Relaxed structures: Sr0.5Pb0.5Zr0.75Sn0.25O3/Ba0.5Sr0.5HfO3 on SrHf0.75Ti0.25O3(001)

Each layer is strained to the substrate's lattice, and an alloy is one ordered cell. In a superlattice, the layers' middles were held while the interfaces relaxed.

Bulk Sr0.5Pb0.5Zr0.75Sn0.25O3, strained in its (001) plane, started from a⁻a⁻c⁺ tilts (Sr0.5Pb0.5Zr0.75Sn0.25O3), relaxed in r2SCAN:
{"group": "P-1", "cell": {"a": 5.716, "b": 5.716, "c": 8.328, "alpha": 90.02, "beta": 90.05, "gamma": 90.0}, "sites": [["O", "2i", 0.0152, 0.9405, 0.7498], ["O", "2i", 0.197, 0.3035, 0.9755], ["O", "2i", 0.2126, 0.292, 0.5256], ["O", "2i", 0.2829, 0.7786, 0.4622], ["O", "2i", 0.2971, 0.7967, 0.0358], ["O", "2i", 0.4948, 0.4382, 0.2515], ["Pb", "2i", 0.4822, 0.9991, 0.7485], ["Sn", "1h", 0.5, 0.5, 0.5], ["Sr", "2i", 0.0245, 0.504, 0.2527], ["Zr", "1a", 0, 0, 0], ["Zr", "1b", 0, 0, 0.5], ["Zr", "1e", 0.5, 0.5, 0]]}

Bulk Sr0.5Pb0.5Zr0.75Sn0.25O3, strained in its (001) plane, started from a⁻a⁻c⁻ tilts (Sr0.5Pb0.5Zr0.75Sn0.25O3), relaxed in r2SCAN:
{"group": "P-1", "cell": {"a": 5.716, "b": 5.716, "c": 8.363, "alpha": 90.14, "beta": 90.28, "gamma": 90.0}, "sites": [["O", "2i", 0.0338, 0.9674, 0.2501], ["O", "2i", 0.1911, 0.3092, 0.0018], ["O", "2i", 0.2047, 0.7007, 0.5247], ["O", "2i", 0.2946, 0.2097, 0.4973], ["O", "2i", 0.3021, 0.8018, 0.9729], ["O", "2i", 0.4723, 0.5386, 0.2516], ["Pb", "2i", 0.4867, 0.9863, 0.2536], ["Sn", "1h", 0.5, 0.5, 0.5], ["Sr", "2i", 0.0032, 0.5036, 0.2498], ["Zr", "1a", 0, 0, 0], ["Zr", "1b", 0, 0, 0.5], ["Zr", "1e", 0.5, 0.5, 0]]}

A superlattice of the two layers (5 Ba, 11 Hf, 72 O, 6 Pb, 3 Sn, 13 Sr and 10 Zr atoms), relaxed in r2SCAN:
120
Lattice="5.716 0 0 0 5.716 0 -0.0089 0.0215 50.2359" pbc="T T T"
Hf 5.7 0.01 -0.003
O 4.011 1.156 0.027
O 4.612 3.986 0.235
O 0.076 0.056 2.11
O 2.716 2.858 2.113
Ba 2.858 5.715 2.097
Sr 0.035 2.819 2.162
O 4.541 1.689 4.19
Hf 2.847 2.855 4.218
O 4.058 4.507 4.173
Hf 0.002 5.712 4.215
O 1.659 1.192 4.256
O 1.146 4.01 4.265
O 5.694 0.01 6.322
Sr 5.703 2.845 6.326
O 2.885 2.861 6.322
Ba 2.86 5.71 6.318
O 4.05 1.192 8.426
O 1.153 1.705 8.426
Hf 2.858 2.858 8.426
O 4.563 4.011 8.426
O 1.666 4.524 8.426
Hf 0 5.716 8.426
Sr 0 2.858 10.532
O 2.858 2.858 10.532
O 0 5.716 10.532
Ba 2.858 5.716 10.532
O 1.666 1.192 12.638
O 4.563 1.705 12.638
Hf 2.858 2.858 12.638
O 1.153 4.011 12.638
O 4.05 4.524 12.638
Hf 0 5.716 12.638
Sr 0 2.858 14.745
O 2.858 2.858 14.745
O 0 5.716 14.745
Ba 2.858 5.716 14.745
O 1.146 1.711 16.83
O 1.666 4.531 16.835
O 4.053 1.202 16.876
Hf 2.851 2.863 16.853
O 4.552 4.021 16.866
Hf 0.002 5.721 16.852
Sr 0.021 2.888 18.931
Ba 2.858 0.012 18.975
O 2.771 2.859 18.961
O 0.048 5.687 18.959
O 4.591 1.731 20.932
Hf -0.004 0.008 21.071
Hf 2.87 2.859 21.071
O 1.156 4.012 21.117
O 4.012 4.562 21.065
O 1.695 1.167 21.219
O 3.066 2.818 23.149
Sr 5.682 2.889 23.097
O 5.523 5.691 23.142
Sr 2.901 0.014 23.16
O 1.094 1.751 25.015
O 1.75 4.591 25.068
Zr 2.848 2.825 25.24
Zr 0.022 5.707 25.238
O 3.95 1.077 25.387
O 4.585 3.97 25.387
O 0.307 0.075 27.322
Pb 0.038 2.755 27.29
O 2.524 2.883 27.341
Sr 2.877 5.576 27.36
O 4.449 4.099 29.107
O 4.034 1.207 29.209
Sn 2.861 2.86 29.414
Zr 5.706 5.716 29.415
O 1.668 4.506 29.615
O 1.257 1.622 29.705
Sr 2.831 0.143 31.471
O 3.205 2.833 31.484
Pb 5.708 2.962 31.474
O 5.377 5.634 31.494
O 1.159 1.706 33.282
O 1.732 4.598 33.376
Zr 2.855 2.866 33.58
Zr -0.003 5.724 33.58
O 3.977 1.135 33.785
O 4.55 4.026 33.878
O 0.336 0.097 35.664
Pb 0.001 2.766 35.675
O 2.5 2.897 35.675
Sr 2.877 5.586 35.684
O 4.446 4.11 37.43
O 4.042 1.227 37.531
Sn 2.853 2.87 37.744
Zr -0.005 5.728 37.744
O 1.664 4.513 37.957
O 1.261 1.629 38.059
Sr 2.829 0.153 39.804
O 3.206 2.842 39.813
Pb 5.705 2.973 39.813
O 5.37 5.642 39.825
O 1.157 1.714 41.61
O 1.73 4.606 41.713
Zr -0.007 0.019 41.905
Zr 2.857 2.874 41.905
O 3.971 1.138 42.101
O 4.551 4.032 42.207
O 0.316 0.117 43.991
Pb 0.009 2.785 44.013
O 2.515 2.889 44
Sr 2.875 5.602 44.012
O 4.464 4.104 45.784
O 4.028 1.22 45.905
Zr 0.007 0.026 46.068
Sn 2.846 2.879 46.066
O 1.682 4.541 46.233
O 1.252 1.646 46.376
Sr 2.839 0.146 48.106
O 3.16 2.914 48.132
Pb 5.65 3.014 48.206
O 5.437 5.598 48.165
O 1.71 4.619 50.069
O 1.155 1.722 50.151
Zr 2.864 2.911 50.227
